Relaxed structures: Pnnm CaCl2(010) on P4/nmm SrHCl(001)

2 cells of CaCl2(010) on 3 of SrHCl(001), with [001] along [100]; the film is strained by −1.2% and −1.4% in the plane and +1.6% along its normal. The learned potential PET-MAD placed the film on the substrate, for up to three pairs of terminations. DFT then relaxed up to 6 Å on each side of the interface, with the rest of the substrate held and the rest of the film rigid, and the same atoms of each slab alone.

The interface (12 Ca, 42 Cl, 18 H and 18 Sr atoms), relaxed in r2SCAN+rVV10:
90
Lattice="4.0846 0 0 0 12.2537 0 0 0 53.76" pbc="T T F"
Cl 2.045 0.005 7.176
Cl 2.045 4.09 7.176
Cl 2.045 8.174 7.176
Sr 0.003 2.046 8.29
Sr 0.003 6.13 8.29
Sr 0.003 10.215 8.29
H 0.001 0.001 9.694
H 2.04 2.044 9.693
H 0.001 4.086 9.694
H 2.04 6.129 9.693
H 0.001 8.17 9.694
H 2.04 10.213 9.693
Sr 2.041 0.002 11.089
Sr 2.041 4.087 11.089
Sr 2.041 8.171 11.089
Cl 0 2.042 12.141
Cl 0 6.127 12.141
Cl 0 10.211 12.141
Cl 2.042 0 14.197
Cl 2.042 4.085 14.197
Cl 2.042 8.169 14.197
Sr 0 2.042 15.231
Sr 0 6.127 15.231
Sr 0 10.211 15.231
H 0 0 16.64
H 2.042 2.042 16.64
H 0 4.085 16.64
H 2.042 6.127 16.64
H 0 8.169 16.64
H 2.042 10.211 16.64
Sr 2.042 0 18.048
Sr 2.042 4.085 18.048
Sr 2.042 8.169 18.048
Cl 0 2.042 19.083
Cl 0 6.127 19.083
Cl 0 10.211 19.083
Cl 2.042 0 21.139
Cl 2.042 4.085 21.139
Cl 2.042 8.169 21.139
Sr 4.083 2.052 22.228
Sr 4.083 6.087 22.159
Sr 4.083 10.236 22.153
H 4.082 8.12 23.418
H 2.04 10.249 23.451
H 4.082 0.047 23.586
H 2.04 6.058 23.59
H 2.04 2.072 23.684
H 4.083 4.077 23.734
Sr 2.039 8.212 24.763
Sr 2.039 12.186 25.004
Sr 2.04 4.1 25.168
Cl 4.081 10.064 25.734
Cl 4.079 6.414 26.062
Cl 4.08 1.949 26.323
Cl 2.034 11.523 27.904
Cl 2.031 4.632 28.132
Ca 4.076 0.61 28.947
Ca 4.072 6.277 28.889
Cl 2.029 7.963 29.689
Cl 2.033 1.895 30.138
Cl 4.074 11.037 31.033
Cl 4.074 5.039 31.264
Ca 2.031 9.596 32.095
Ca 2.031 3.525 32.247
Cl 4.074 2.066 33.256
Cl 4.074 8.193 33.256
Cl 2.031 5.127 34.364
Cl 2.031 11.254 34.364
Ca 4.072 0.438 35.451
Ca 4.072 6.565 35.451
Cl 2.03 1.877 36.54
Cl 2.03 8.004 36.54
Cl 4.072 4.942 37.653
Cl 4.072 11.069 37.653
Ca 2.031 3.503 38.74
Ca 2.031 9.63 38.74
Cl 4.074 2.066 39.83
Cl 4.074 8.193 39.83
Cl 2.031 5.127 40.938
Cl 2.031 11.254 40.938
Ca 4.073 0.441 42.017
Ca 4.073 6.567 42.017
Cl 2.031 1.961 43.008
Cl 2.031 8.088 43.008
Cl 4.075 5.092 44.306
Cl 4.075 11.219 44.306
Ca 2.033 3.466 45.25
Ca 2.033 9.593 45.25
Cl 4.075 2.426 46.567
Cl 4.075 8.553 46.567

The strained slab of Pnnm CaCl2(010) alone (12 Ca and 24 Cl atoms), relaxed in r2SCAN+rVV10:
36
Lattice="4.0846 0 0 0 12.2537 0 0 0 32" pbc="T T F"
Cl 2.033 5.469 6.535
Cl 2.032 11.595 6.534
Ca 4.074 0.39 7.841
Ca 4.075 6.518 7.841
Cl 2.032 2.02 8.781
Cl 2.033 8.149 8.78
Cl 4.073 5.015 10.084
Cl 4.073 11.142 10.085
Ca 2.03 3.494 11.072
Ca 2.03 9.621 11.073
Cl 4.074 2.055 12.155
Cl 4.074 8.182 12.155
Cl 2.031 5.116 13.263
Cl 2.031 11.243 13.263
Ca 4.072 0.427 14.35
Ca 4.072 6.554 14.35
Cl 2.03 1.867 15.439
Cl 2.03 7.994 15.439
Cl 4.072 4.931 16.552
Cl 4.072 11.058 16.552
Ca 2.031 3.493 17.639
Ca 2.031 9.619 17.639
Cl 4.074 2.055 18.729
Cl 4.074 8.182 18.729
Cl 2.031 5.116 19.837
Cl 2.031 11.243 19.837
Ca 4.073 0.43 20.916
Ca 4.073 6.557 20.916
Cl 2.031 1.95 21.907
Cl 2.031 8.077 21.907
Cl 4.075 5.081 23.205
Cl 4.075 11.208 23.205
Ca 2.033 3.455 24.149
Ca 2.033 9.582 24.149
Cl 4.075 2.415 25.466
Cl 4.075 8.542 25.466
